Relaxed structures from a DFT study of an adlayer of C2H5 on Al-terminated Al3Ti(110)

They can include metastable forms and reference structures, such as a clean host or a free molecule. Learned potentials proposed many of the starting structures, and made any amorphous part.

A slab (Al66C2H5Ti18), relaxed in rev-vdW-DF2 with the first 48 atoms held:
91
Lattice="10.842 0 0 -2.7105 12.9145 0 0 0 27.5" pbc="T T F"
Al 1.355 2.152 6
Al 4.066 2.152 6
Al 6.776 2.152 6
Al 9.487 2.152 6
Al -1.355 6.457 6
Al 1.355 6.457 6
Al 4.066 6.457 6
Al 6.776 6.457 6
Al -1.355 10.762 6
Al 1.355 10.762 6
Al 4.066 10.762 6
Al 6.776 10.762 6
Al 0 0 7.355
Ti 2.711 0 7.355
Al 5.421 0 7.355
Ti 8.132 0 7.355
Ti 0 4.305 7.355
Al 2.71 4.305 7.355
Ti 5.421 4.305 7.355
Al 8.132 4.305 7.355
Al 0 8.61 7.355
Ti 2.711 8.61 7.355
Al 5.421 8.61 7.355
Ti 8.131 8.61 7.355
Al 1.355 2.152 8.71
Al 4.066 2.152 8.71
Al 6.776 2.152 8.71
Al 9.487 2.152 8.71
Al -1.355 6.457 8.71
Al 1.355 6.457 8.71
Al 4.066 6.457 8.71
Al 6.776 6.457 8.71
Al -1.355 10.762 8.71
Al 1.355 10.762 8.71
Al 4.066 10.762 8.71
Al 6.776 10.762 8.71
Ti 0 0 10.066
Al 2.711 0 10.066
Ti 5.421 0 10.066
Al 8.132 0 10.066
Al 0 4.305 10.066
Ti 2.71 4.305 10.066
Al 5.421 4.305 10.066
Ti 8.132 4.305 10.066
Ti 0 8.61 10.066
Al 2.711 8.61 10.066
Ti 5.421 8.61 10.066
Al 8.131 8.61 10.066
Al 4.07 2.15 11.406
Al 1.363 2.156 11.409
Al 6.781 2.15 11.409
Al 9.491 2.153 11.41
Al 1.352 6.457 11.409
Al 4.061 6.459 11.409
Al 6.772 6.46 11.407
Al 9.479 6.453 11.409
Al -1.355 10.762 11.404
Al 1.351 10.762 11.369
Al 6.78 10.762 11.366
Al 4.065 10.762 11.488
Ti 2.716 0 12.772
Ti 8.154 0.004 12.761
Ti 0.001 4.305 12.786
Ti 5.422 4.305 12.788
Ti 2.688 8.606 12.762
Ti 8.128 8.611 12.771
Al 0.014 0.021 12.955
Al 2.711 4.309 12.968
Al 8.132 4.301 12.969
Al -0.013 8.591 12.953
Al 5.402 8.655 12.982
Al 2.731 12.871 12.976
Al 1.329 10.741 13.997
Al 6.807 10.786 13.994
Al 6.787 2.131 14.064
Al 9.489 2.147 14.064
Al 1.362 2.154 14.067
Al 4.072 2.151 14.057
Al 1.354 6.463 14.064
Al 4.058 6.477 14.063
Al 6.772 6.459 14.058
Al 9.481 6.458 14.066
Al -1.354 10.762 14.05
Al 4.068 10.768 14.353
C 4.049 10.743 16.376
H 3.646 9.759 16.671
H 3.297 11.491 16.688
H 6.143 10.254 16.802
H 5.796 11.997 16.798
C 5.385 11.012 17.073
H 5.297 10.989 18.173

A slab (Al66C2H5Ti18), relaxed in rev-vdW-DF2 with the first 48 atoms held:
91
Lattice="10.842 0 0 -2.7105 12.9145 0 0 0 27.5" pbc="T T F"
Al 1.355 2.152 6
Al 4.066 2.152 6
Al 6.776 2.152 6
Al 9.487 2.152 6
Al -1.355 6.457 6
Al 1.355 6.457 6
Al 4.066 6.457 6
Al 6.776 6.457 6
Al -1.355 10.762 6
Al 1.355 10.762 6
Al 4.066 10.762 6
Al 6.776 10.762 6
Al 0 0 7.355
Ti 2.711 0 7.355
Al 5.421 0 7.355
Ti 8.132 0 7.355
Ti 0 4.305 7.355
Al 2.71 4.305 7.355
Ti 5.421 4.305 7.355
Al 8.132 4.305 7.355
Al 0 8.61 7.355
Ti 2.711 8.61 7.355
Al 5.421 8.61 7.355
Ti 8.131 8.61 7.355
Al 1.355 2.152 8.71
Al 4.066 2.152 8.71
Al 6.776 2.152 8.71
Al 9.487 2.152 8.71
Al -1.355 6.457 8.71
Al 1.355 6.457 8.71
Al 4.066 6.457 8.71
Al 6.776 6.457 8.71
Al -1.355 10.762 8.71
Al 1.355 10.762 8.71
Al 4.066 10.762 8.71
Al 6.776 10.762 8.71
Ti 0 0 10.066
Al 2.711 0 10.066
Ti 5.421 0 10.066
Al 8.132 0 10.066
Al 0 4.305 10.066
Ti 2.71 4.305 10.066
Al 5.421 4.305 10.066
Ti 8.132 4.305 10.066
Ti 0 8.61 10.066
Al 2.711 8.61 10.066
Ti 5.421 8.61 10.066
Al 8.131 8.61 10.066
Al 6.771 2.148 11.406
Al 1.352 2.154 11.408
Al 4.061 2.151 11.41
Al 9.479 2.156 11.409
Al -1.35 6.462 11.407
Al 1.36 6.458 11.409
Al 4.069 6.456 11.408
Al 6.784 6.454 11.409
Al -1.359 10.762 11.367
Al 4.069 10.762 11.369
Al 6.776 10.762 11.404
Al 1.355 10.762 11.49
Ti 2.688 0.005 12.758
Ti 8.126 -0.001 12.772
Ti -0.001 4.312 12.786
Ti 5.421 4.297 12.787
Ti 2.732 8.606 12.762
Ti 8.136 8.611 12.772
Al 10.828 0.02 12.955
Al 2.71 4.305 12.97
Al 8.131 4.305 12.966
Al 5.434 8.59 12.953
Al 0.02 8.655 12.984
Al 2.69 12.872 12.974
Al 4.093 10.739 13.998
Al -1.385 10.785 13.995
Al 1.352 2.15 14.062
Al 4.054 2.129 14.064
Al 6.771 2.147 14.056
Al 9.481 2.155 14.068
Al -1.351 6.462 14.056
Al 1.365 6.478 14.063
Al 4.068 6.46 14.063
Al 6.781 6.456 14.067
Al 6.775 10.762 14.051
Al 1.353 10.772 14.351
C 1.38 10.773 16.373
H 1.655 9.748 16.679
H 2.226 11.419 16.675
H -0.756 10.568 16.817
H -0.188 12.248 16.781
C 0.096 11.224 17.072
H 0.188 11.205 18.172

A slab (Al66C2H5Ti18), relaxed in rev-vdW-DF2 with the first 48 atoms held:
91
Lattice="10.842 0 0 -2.7105 12.9145 0 0 0 27.5" pbc="T T F"
Al 1.355 2.152 6
Al 4.066 2.152 6
Al 6.776 2.152 6
Al 9.487 2.152 6
Al -1.355 6.457 6
Al 1.355 6.457 6
Al 4.066 6.457 6
Al 6.776 6.457 6
Al -1.355 10.762 6
Al 1.355 10.762 6
Al 4.066 10.762 6
Al 6.776 10.762 6
Al 0 0 7.355
Ti 2.711 0 7.355
Al 5.421 0 7.355
Ti 8.132 0 7.355
Ti 0 4.305 7.355
Al 2.71 4.305 7.355
Ti 5.421 4.305 7.355
Al 8.132 4.305 7.355
Al 0 8.61 7.355
Ti 2.711 8.61 7.355
Al 5.421 8.61 7.355
Ti 8.131 8.61 7.355
Al 1.355 2.152 8.71
Al 4.066 2.152 8.71
Al 6.776 2.152 8.71
Al 9.487 2.152 8.71
Al -1.355 6.457 8.71
Al 1.355 6.457 8.71
Al 4.066 6.457 8.71
Al 6.776 6.457 8.71
Al -1.355 10.762 8.71
Al 1.355 10.762 8.71
Al 4.066 10.762 8.71
Al 6.776 10.762 8.71
Ti 0 0 10.066
Al 2.711 0 10.066
Ti 5.421 0 10.066
Al 8.132 0 10.066
Al 0 4.305 10.066
Ti 2.71 4.305 10.066
Al 5.421 4.305 10.066
Ti 8.132 4.305 10.066
Ti 0 8.61 10.066
Al 2.711 8.61 10.066
Ti 5.421 8.61 10.066
Al 8.131 8.61 10.066
Al 6.771 2.148 11.406
Al 1.352 2.154 11.408
Al 4.061 2.151 11.408
Al 9.479 2.156 11.409
Al -1.351 6.461 11.406
Al 1.36 6.459 11.409
Al 4.069 6.456 11.408
Al 6.784 6.454 11.409
Al -1.358 10.762 11.37
Al 4.07 10.762 11.368
Al 6.777 10.762 11.405
Al 1.356 10.762 11.49
Ti 2.689 0.004 12.76
Ti 8.126 0 12.773
Ti 0 4.312 12.786
Ti 5.422 4.298 12.786
Ti 2.733 8.603 12.759
Ti 8.138 8.611 12.773
Al 10.829 0.02 12.953
Al 2.711 4.305 12.969
Al 8.132 4.305 12.965
Al 5.436 8.59 12.954
Al 0.02 8.652 12.974
Al 2.689 12.869 12.984
Al 4.096 10.742 13.994
Al -1.379 10.788 13.998
Al 4.056 2.13 14.061
Al 6.771 2.149 14.055
Al 1.354 2.15 14.062
Al 9.482 2.155 14.067
Al -1.35 6.462 14.055
Al 1.367 6.479 14.063
Al 4.069 6.46 14.062
Al 6.782 6.455 14.067
Al 6.778 10.762 14.052
Al 1.357 10.746 14.348
C 1.367 10.748 16.375
H 2.202 10.107 16.707
H 0.442 10.244 16.711
H 2.404 12.653 16.687
H 0.637 12.791 16.683
C 1.475 12.144 16.995
H 1.471 12.11 18.097

A slab (Al66C2H5Ti18), relaxed in rev-vdW-DF2 with the first 48 atoms held:
91
Lattice="10.842 0 0 -2.7105 12.9145 0 0 0 27.5" pbc="T T F"
Al 1.355 2.152 6
Al 4.066 2.152 6
Al 6.776 2.152 6
Al 9.487 2.152 6
Al -1.355 6.457 6
Al 1.355 6.457 6
Al 4.066 6.457 6
Al 6.776 6.457 6
Al -1.355 10.762 6
Al 1.355 10.762 6
Al 4.066 10.762 6
Al 6.776 10.762 6
Al 0 0 7.355
Ti 2.711 0 7.355
Al 5.421 0 7.355
Ti 8.132 0 7.355
Ti 0 4.305 7.355
Al 2.71 4.305 7.355
Ti 5.421 4.305 7.355
Al 8.132 4.305 7.355
Al 0 8.61 7.355
Ti 2.711 8.61 7.355
Al 5.421 8.61 7.355
Ti 8.131 8.61 7.355
Al 1.355 2.152 8.71
Al 4.066 2.152 8.71
Al 6.776 2.152 8.71
Al 9.487 2.152 8.71
Al -1.355 6.457 8.71
Al 1.355 6.457 8.71
Al 4.066 6.457 8.71
Al 6.776 6.457 8.71
Al -1.355 10.762 8.71
Al 1.355 10.762 8.71
Al 4.066 10.762 8.71
Al 6.776 10.762 8.71
Ti 0 0 10.066
Al 2.711 0 10.066
Ti 5.421 0 10.066
Al 8.132 0 10.066
Al 0 4.305 10.066
Ti 2.71 4.305 10.066
Al 5.421 4.305 10.066
Ti 8.132 4.305 10.066
Ti 0 8.61 10.066
Al 2.711 8.61 10.066
Ti 5.421 8.61 10.066
Al 8.131 8.61 10.066
Al 6.768 2.149 11.409
Al 1.351 2.155 11.409
Al 4.061 2.155 11.406
Al 9.483 2.152 11.409
Al 4.069 6.457 11.369
Al 6.776 6.457 11.405
Al 9.482 6.458 11.368
Al -1.351 10.759 11.406
Al 1.359 10.761 11.407
Al 4.069 10.763 11.409
Al 6.784 10.766 11.409
Al 1.355 6.457 11.488
Ti 2.71 0 12.788
Ti 8.131 0 12.786
Ti -0.023 4.299 12.761
Ti 5.414 4.306 12.772
Ti 2.732 8.614 12.761
Ti 8.136 8.61 12.772
Al 0 0.004 12.968
Al 2.69 4.348 12.976
Al 8.117 4.285 12.953
Al 0.02 8.564 12.982
Al 5.434 8.63 12.953
Al 2.71 12.911 12.968
Al 9.456 6.437 13.994
Al 4.089 6.483 13.998
Al 1.345 2.172 14.063
Al 4.059 2.154 14.057
Al 6.769 2.152 14.066
Al 9.484 2.158 14.064
Al 6.773 6.458 14.052
Al 1.364 10.741 14.06
Al -1.35 10.762 14.057
Al 4.066 10.757 14.063
Al 6.781 10.763 14.066
Al 1.352 6.443 14.351
C 1.335 6.46 16.377
H 0.523 5.793 16.712
H 2.276 5.994 16.721
H 0.231 8.332 16.668
H 1.992 8.529 16.671
C 1.176 7.857 16.984
H 1.174 7.832 18.087

A slab (Al66C2H5Ti18), relaxed in rev-vdW-DF2 with the first 48 atoms held:
91
Lattice="10.842 0 0 -2.7105 12.9145 0 0 0 27.5" pbc="T T F"
Al 1.355 2.152 6
Al 4.066 2.152 6
Al 6.776 2.152 6
Al 9.487 2.152 6
Al -1.355 6.457 6
Al 1.355 6.457 6
Al 4.066 6.457 6
Al 6.776 6.457 6
Al -1.355 10.762 6
Al 1.355 10.762 6
Al 4.066 10.762 6
Al 6.776 10.762 6
Al 0 0 7.355
Ti 2.711 0 7.355
Al 5.421 0 7.355
Ti 8.132 0 7.355
Ti 0 4.305 7.355
Al 2.71 4.305 7.355
Ti 5.421 4.305 7.355
Al 8.132 4.305 7.355
Al 0 8.61 7.355
Ti 2.711 8.61 7.355
Al 5.421 8.61 7.355
Ti 8.131 8.61 7.355
Al 1.355 2.152 8.71
Al 4.066 2.152 8.71
Al 6.776 2.152 8.71
Al 9.487 2.152 8.71
Al -1.355 6.457 8.71
Al 1.355 6.457 8.71
Al 4.066 6.457 8.71
Al 6.776 6.457 8.71
Al -1.355 10.762 8.71
Al 1.355 10.762 8.71
Al 4.066 10.762 8.71
Al 6.776 10.762 8.71
Ti 0 0 10.066
Al 2.711 0 10.066
Ti 5.421 0 10.066
Al 8.132 0 10.066
Al 0 4.305 10.066
Ti 2.71 4.305 10.066
Al 5.421 4.305 10.066
Ti 8.132 4.305 10.066
Ti 0 8.61 10.066
Al 2.711 8.61 10.066
Ti 5.421 8.61 10.066
Al 8.131 8.61 10.066
Al 4.071 2.15 11.406
Al 1.363 2.156 11.409
Al 6.781 2.151 11.407
Al 9.49 2.153 11.409
Al 1.352 6.457 11.409
Al 4.062 6.459 11.409
Al 6.772 6.46 11.406
Al 9.479 6.454 11.409
Al -1.356 10.762 11.405
Al 1.351 10.763 11.368
Al 6.779 10.762 11.369
Al 4.066 10.762 11.488
Ti 2.716 0 12.772
Ti 8.154 0.004 12.761
Ti 0 4.305 12.786
Ti 5.421 4.305 12.788
Ti 2.688 8.604 12.761
Ti 8.126 8.611 12.772
Al 0.014 0.021 12.952
Al 2.71 4.309 12.968
Al 8.131 4.301 12.968
Al -0.014 8.59 12.954
Al 5.401 8.653 12.976
Al 2.732 12.869 12.982
Al 1.325 10.742 13.994
Al 6.801 10.788 13.998
Al 6.785 2.131 14.06
Al 9.488 2.147 14.063
Al 1.361 2.153 14.066
Al 4.072 2.152 14.057
Al 1.353 6.462 14.064
Al 4.056 6.476 14.063
Al 6.771 6.459 14.057
Al 9.48 6.457 14.066
Al -1.357 10.762 14.052
Al 4.065 10.747 14.351
C 4.054 10.756 16.378
H 3.256 10.071 16.712
H 5.005 10.308 16.718
H 2.914 12.604 16.675
H 4.67 12.836 16.678
C 3.867 12.147 16.99
H 3.867 12.118 18.092

A slab (Al66C8H20Ti18), relaxed in rev-vdW-DF2 with the first 48 atoms held:
112
Lattice="10.842 0 0 -2.7105 12.9145 0 0 0 27.5" pbc="T T F"
Al 1.355 2.152 6
Al 4.066 2.152 6
Al 6.776 2.152 6
Al 9.487 2.152 6
Al -1.355 6.457 6
Al 1.355 6.457 6
Al 4.066 6.457 6
Al 6.776 6.457 6
Al -1.355 10.762 6
Al 1.355 10.762 6
Al 4.066 10.762 6
Al 6.776 10.762 6
Al 0 0 7.355
Ti 2.711 0 7.355
Al 5.421 0 7.355
Ti 8.132 0 7.355
Ti 0 4.305 7.355
Al 2.71 4.305 7.355
Ti 5.421 4.305 7.355
Al 8.132 4.305 7.355
Al 0 8.61 7.355
Ti 2.711 8.61 7.355
Al 5.421 8.61 7.355
Ti 8.131 8.61 7.355
Al 1.355 2.152 8.71
Al 4.066 2.152 8.71
Al 6.776 2.152 8.71
Al 9.487 2.152 8.71
Al -1.355 6.457 8.71
Al 1.355 6.457 8.71
Al 4.066 6.457 8.71
Al 6.776 6.457 8.71
Al -1.355 10.762 8.71
Al 1.355 10.762 8.71
Al 4.066 10.762 8.71
Al 6.776 10.762 8.71
Ti 0 0 10.066
Al 2.711 0 10.066
Ti 5.421 0 10.066
Al 8.132 0 10.066
Al 0 4.305 10.066
Ti 2.71 4.305 10.066
Al 5.421 4.305 10.066
Ti 8.132 4.305 10.066
Ti 0 8.61 10.066
Al 2.711 8.61 10.066
Ti 5.421 8.61 10.066
Al 8.131 8.61 10.066
Al -1.345 6.458 11.326
Al 4.076 6.458 11.326
Al -1.349 10.762 11.327
Al 4.072 10.762 11.327
Al 1.335 2.148 11.41
Al 6.756 2.148 11.41
Al 4.046 2.156 11.41
Al 9.467 2.156 11.41
Al 1.367 6.457 11.489
Al 6.788 6.457 11.488
Al 1.364 10.762 11.489
Al 6.785 10.762 11.489
Ti 2.768 8.61 12.728
Ti 8.188 8.61 12.728
Ti 2.685 0.005 12.762
Ti 8.106 0.005 12.762
Ti -0.024 4.295 12.762
Ti 5.397 4.295 12.762
Al 2.679 4.319 12.986
Al 8.1 4.319 12.986
Al 0.068 8.604 12.967
Al 5.489 8.604 12.967
Al 2.68 12.891 12.985
Al 8.1 12.891 12.985
Al -1.344 6.451 13.921
Al 4.077 6.451 13.92
Al -1.338 10.755 13.922
Al 4.083 10.755 13.923
Al 4.046 2.138 14.069
Al 9.467 2.138 14.069
Al 1.336 2.162 14.068
Al 6.757 2.162 14.068
Al 1.376 6.49 14.342
Al 6.797 6.49 14.342
Al 1.374 10.725 14.343
Al 6.795 10.725 14.343
C 1.33 6.564 16.364
C 6.75 6.566 16.364
C 1.369 10.718 16.366
C 6.792 10.718 16.366
H 1.836 5.647 16.718
H 7.247 5.645 16.719
H 4.714 5.847 16.748
H 1.971 7.41 16.668
H 7.397 7.406 16.669
H -0.58 7.601 16.658
H 4.847 7.617 16.655
H 3.207 9.58 16.733
H 8.626 9.574 16.732
H 0.675 9.916 16.676
H 6.095 9.918 16.676
H 0.906 11.668 16.688
H 6.333 11.669 16.688
H -0.7 5.83 16.751
H -1.983 11.334 16.768
H 3.434 11.341 16.768
C -0.056 6.691 17
C 5.364 6.704 16.998
C 2.733 10.53 17.035
C 8.156 10.525 17.035
H -0.009 6.747 18.102
H 5.409 6.76 18.1
H 2.663 10.521 18.137
H 8.086 10.516 18.136

A slab (Al66C8H20Ti18), relaxed in rev-vdW-DF2 with the first 48 atoms held:
112
Lattice="10.842 0 0 -2.7105 12.9145 0 0 0 27.5" pbc="T T F"
Al 1.355 2.152 6
Al 4.066 2.152 6
Al 6.776 2.152 6
Al 9.487 2.152 6
Al -1.355 6.457 6
Al 1.355 6.457 6
Al 4.066 6.457 6
Al 6.776 6.457 6
Al -1.355 10.762 6
Al 1.355 10.762 6
Al 4.066 10.762 6
Al 6.776 10.762 6
Al 0 0 7.355
Ti 2.711 0 7.355
Al 5.421 0 7.355
Ti 8.132 0 7.355
Ti 0 4.305 7.355
Al 2.71 4.305 7.355
Ti 5.421 4.305 7.355
Al 8.132 4.305 7.355
Al 0 8.61 7.355
Ti 2.711 8.61 7.355
Al 5.421 8.61 7.355
Ti 8.131 8.61 7.355
Al 1.355 2.152 8.71
Al 4.066 2.152 8.71
Al 6.776 2.152 8.71
Al 9.487 2.152 8.71
Al -1.355 6.457 8.71
Al 1.355 6.457 8.71
Al 4.066 6.457 8.71
Al 6.776 6.457 8.71
Al -1.355 10.762 8.71
Al 1.355 10.762 8.71
Al 4.066 10.762 8.71
Al 6.776 10.762 8.71
Ti 0 0 10.066
Al 2.711 0 10.066
Ti 5.421 0 10.066
Al 8.132 0 10.066
Al 0 4.305 10.066
Ti 2.71 4.305 10.066
Al 5.421 4.305 10.066
Ti 8.132 4.305 10.066
Ti 0 8.61 10.066
Al 2.711 8.61 10.066
Ti 5.421 8.61 10.066
Al 8.131 8.61 10.066
Al -1.346 6.458 11.326
Al 4.076 6.458 11.325
Al -1.35 10.762 11.326
Al 4.071 10.762 11.327
Al 1.335 2.148 11.41
Al 6.756 2.148 11.409
Al 4.045 2.156 11.41
Al 9.466 2.156 11.41
Al 1.367 6.457 11.489
Al 6.787 6.457 11.489
Al 1.363 10.763 11.489
Al 6.785 10.763 11.489
Ti 2.767 8.61 12.728
Ti 8.188 8.61 12.729
Ti 2.685 0.006 12.762
Ti 8.106 0.006 12.761
Ti -0.024 4.295 12.763
Ti 5.397 4.295 12.762
Al 2.679 4.32 12.987
Al 8.1 4.32 12.986
Al 0.067 8.604 12.967
Al 5.489 8.604 12.969
Al 2.679 12.891 12.984
Al 8.1 12.892 12.983
Al -1.344 6.451 13.921
Al 4.077 6.452 13.92
Al -1.339 10.755 13.922
Al 4.083 10.756 13.923
Al 4.046 2.138 14.069
Al 9.467 2.138 14.068
Al 1.335 2.162 14.068
Al 6.757 2.162 14.067
Al 1.376 6.491 14.341
Al 6.797 6.49 14.342
Al 1.374 10.726 14.342
Al 6.795 10.728 14.343
C 1.334 6.583 16.363
C 6.744 6.559 16.364
C 1.365 10.733 16.366
C 6.797 10.756 16.366
H -0.564 7.646 16.644
H 4.911 7.731 16.642
H 7.176 5.604 16.717
H 1.827 5.663 16.726
H 4.663 5.973 16.734
H 1.986 7.423 16.658
H 7.443 7.353 16.68
H 3.224 9.637 16.749
H 0.687 9.918 16.68
H 6.067 9.994 16.695
H 0.881 11.675 16.679
H 6.379 11.733 16.667
H -0.704 5.877 16.76
H 8.581 9.543 16.752
H -1.953 11.292 16.75
H 3.415 11.403 16.764
C -0.05 6.735 16.998
C 5.366 6.787 16.989
C 8.153 10.519 17.035
C 2.731 10.58 17.039
H -0.002 6.805 18.099
H 5.407 6.837 18.091
H 8.086 10.538 18.137
H 2.659 10.583 18.14

A slab (Al66C8H20Ti18), relaxed in rev-vdW-DF2 with the first 48 atoms held:
112
Lattice="10.842 0 0 -2.7105 12.9145 0 0 0 27.5" pbc="T T F"
Al 1.355 2.152 6
Al 4.066 2.152 6
Al 6.776 2.152 6
Al 9.487 2.152 6
Al -1.355 6.457 6
Al 1.355 6.457 6
Al 4.066 6.457 6
Al 6.776 6.457 6
Al -1.355 10.762 6
Al 1.355 10.762 6
Al 4.066 10.762 6
Al 6.776 10.762 6
Al 0 0 7.355
Ti 2.711 0 7.355
Al 5.421 0 7.355
Ti 8.132 0 7.355
Ti 0 4.305 7.355
Al 2.71 4.305 7.355
Ti 5.421 4.305 7.355
Al 8.132 4.305 7.355
Al 0 8.61 7.355
Ti 2.711 8.61 7.355
Al 5.421 8.61 7.355
Ti 8.131 8.61 7.355
Al 1.355 2.152 8.71
Al 4.066 2.152 8.71
Al 6.776 2.152 8.71
Al 9.487 2.152 8.71
Al -1.355 6.457 8.71
Al 1.355 6.457 8.71
Al 4.066 6.457 8.71
Al 6.776 6.457 8.71
Al -1.355 10.762 8.71
Al 1.355 10.762 8.71
Al 4.066 10.762 8.71
Al 6.776 10.762 8.71
Ti 0 0 10.066
Al 2.711 0 10.066
Ti 5.421 0 10.066
Al 8.132 0 10.066
Al 0 4.305 10.066
Ti 2.71 4.305 10.066
Al 5.421 4.305 10.066
Ti 8.132 4.305 10.066
Ti 0 8.61 10.066
Al 2.711 8.61 10.066
Ti 5.421 8.61 10.066
Al 8.131 8.61 10.066
Al 1.369 2.153 11.33
Al 6.79 2.153 11.33
Al 1.341 10.762 11.33
Al 6.762 10.762 11.33
Al -1.355 6.457 11.415
Al 1.355 6.457 11.408
Al 4.066 6.457 11.415
Al 6.776 6.457 11.408
Al 4.082 2.147 11.488
Al 9.502 2.147 11.488
Al -1.371 10.767 11.487
Al 4.05 10.767 11.487
Ti 2.71 0 12.731
Ti 8.131 0 12.731
Ti 0.026 4.311 12.763
Ti 5.447 4.311 12.763
Ti 2.684 8.603 12.763
Ti 8.105 8.603 12.763
Al 0 0 12.967
Al 5.421 0 12.967
Al 2.743 4.289 12.988
Al 8.164 4.289 12.987
Al -0.033 8.626 12.987
Al 5.388 8.626 12.986
Al 1.369 2.142 13.928
Al 6.79 2.142 13.928
Al 1.34 10.774 13.928
Al 6.761 10.774 13.927
Al -1.355 6.457 14.082
Al 1.355 6.457 14.06
Al 4.066 6.457 14.082
Al 6.776 6.457 14.06
Al 4.079 2.156 14.329
Al 9.5 2.156 14.329
Al -1.369 10.758 14.329
Al 4.052 10.757 14.329
C 4.086 2.063 16.353
C 9.506 2.066 16.353
C -1.374 10.835 16.353
C 4.049 10.833 16.353
H 4.695 1.181 16.622
H 10.114 1.183 16.624
H -1.946 11.741 16.63
H 3.479 11.739 16.631
H 2.145 1.1 16.69
H 7.564 1.104 16.69
H 4.644 2.945 16.714
H 10.064 2.948 16.713
H -1.968 9.975 16.707
H 3.455 9.973 16.707
H 0.606 11.714 16.698
H 6.031 11.709 16.697
H 2.094 2.874 16.785
H 7.514 2.878 16.782
H 0.582 9.938 16.774
H 6.005 9.933 16.77
C 2.71 1.988 17.02
C 8.13 1.992 17.02
C 0.004 10.846 17.02
C 5.428 10.841 17.018
H 2.78 1.933 18.121
H 8.199 1.94 18.12
H -0.063 10.893 18.12
H 5.362 10.886 18.119

A slab (Al66C8H20Ti18), relaxed in rev-vdW-DF2 with the first 48 atoms held:
112
Lattice="10.842 0 0 -2.7105 12.9145 0 0 0 27.5" pbc="T T F"
Al 1.355 2.152 6
Al 4.066 2.152 6
Al 6.776 2.152 6
Al 9.487 2.152 6
Al -1.355 6.457 6
Al 1.355 6.457 6
Al 4.066 6.457 6
Al 6.776 6.457 6
Al -1.355 10.762 6
Al 1.355 10.762 6
Al 4.066 10.762 6
Al 6.776 10.762 6
Al 0 0 7.355
Ti 2.711 0 7.355
Al 5.421 0 7.355
Ti 8.132 0 7.355
Ti 0 4.305 7.355
Al 2.71 4.305 7.355
Ti 5.421 4.305 7.355
Al 8.132 4.305 7.355
Al 0 8.61 7.355
Ti 2.711 8.61 7.355
Al 5.421 8.61 7.355
Ti 8.131 8.61 7.355
Al 1.355 2.152 8.71
Al 4.066 2.152 8.71
Al 6.776 2.152 8.71
Al 9.487 2.152 8.71
Al -1.355 6.457 8.71
Al 1.355 6.457 8.71
Al 4.066 6.457 8.71
Al 6.776 6.457 8.71
Al -1.355 10.762 8.71
Al 1.355 10.762 8.71
Al 4.066 10.762 8.71
Al 6.776 10.762 8.71
Ti 0 0 10.066
Al 2.711 0 10.066
Ti 5.421 0 10.066
Al 8.132 0 10.066
Al 0 4.305 10.066
Ti 2.71 4.305 10.066
Al 5.421 4.305 10.066
Ti 8.132 4.305 10.066
Ti 0 8.61 10.066
Al 2.711 8.61 10.066
Ti 5.421 8.61 10.066
Al 8.131 8.61 10.066
Al -1.345 6.458 11.326
Al 4.076 6.458 11.325
Al -1.35 10.762 11.326
Al 4.071 10.762 11.327
Al 1.335 2.148 11.41
Al 6.756 2.148 11.409
Al 4.045 2.155 11.41
Al 9.466 2.156 11.41
Al 1.367 6.457 11.489
Al 6.788 6.457 11.489
Al 1.364 10.762 11.489
Al 6.785 10.763 11.489
Ti 2.767 8.61 12.728
Ti 8.188 8.61 12.728
Ti 2.685 0.005 12.762
Ti 8.106 0.005 12.762
Ti -0.024 4.295 12.763
Ti 5.397 4.295 12.763
Al 2.679 4.319 12.987
Al 8.1 4.32 12.987
Al 0.068 8.604 12.967
Al 5.489 8.604 12.967
Al 2.679 12.891 12.984
Al 8.1 12.891 12.984
Al -1.344 6.451 13.921
Al 4.077 6.451 13.92
Al -1.338 10.755 13.922
Al 4.083 10.755 13.923
Al 4.046 2.137 14.069
Al 9.467 2.137 14.068
Al 1.336 2.162 14.068
Al 6.757 2.162 14.068
Al 1.376 6.49 14.341
Al 6.797 6.492 14.342
Al 1.373 10.726 14.342
Al 6.795 10.726 14.343
C 1.334 6.576 16.363
C 6.748 6.576 16.364
C 1.366 10.734 16.366
C 6.794 10.737 16.366
H -0.563 7.639 16.65
H 4.868 7.671 16.641
H 7.222 5.645 16.724
H 1.827 5.654 16.722
H 4.695 5.905 16.748
H 1.986 7.415 16.661
H 7.414 7.402 16.667
H 3.216 9.618 16.744
H 8.628 9.596 16.741
H 0.681 9.926 16.681
H 6.097 9.941 16.686
H 0.893 11.681 16.679
H 6.335 11.692 16.678
H -0.705 5.87 16.755
H -1.98 11.356 16.756
H 3.424 11.382 16.763
C -0.051 6.725 16.999
C 5.364 6.75 16.993
C 2.732 10.566 17.037
C 8.159 10.55 17.034
H -0.003 6.788 18.1
H 5.407 6.812 18.094
H 2.662 10.567 18.138
H 8.091 10.554 18.135
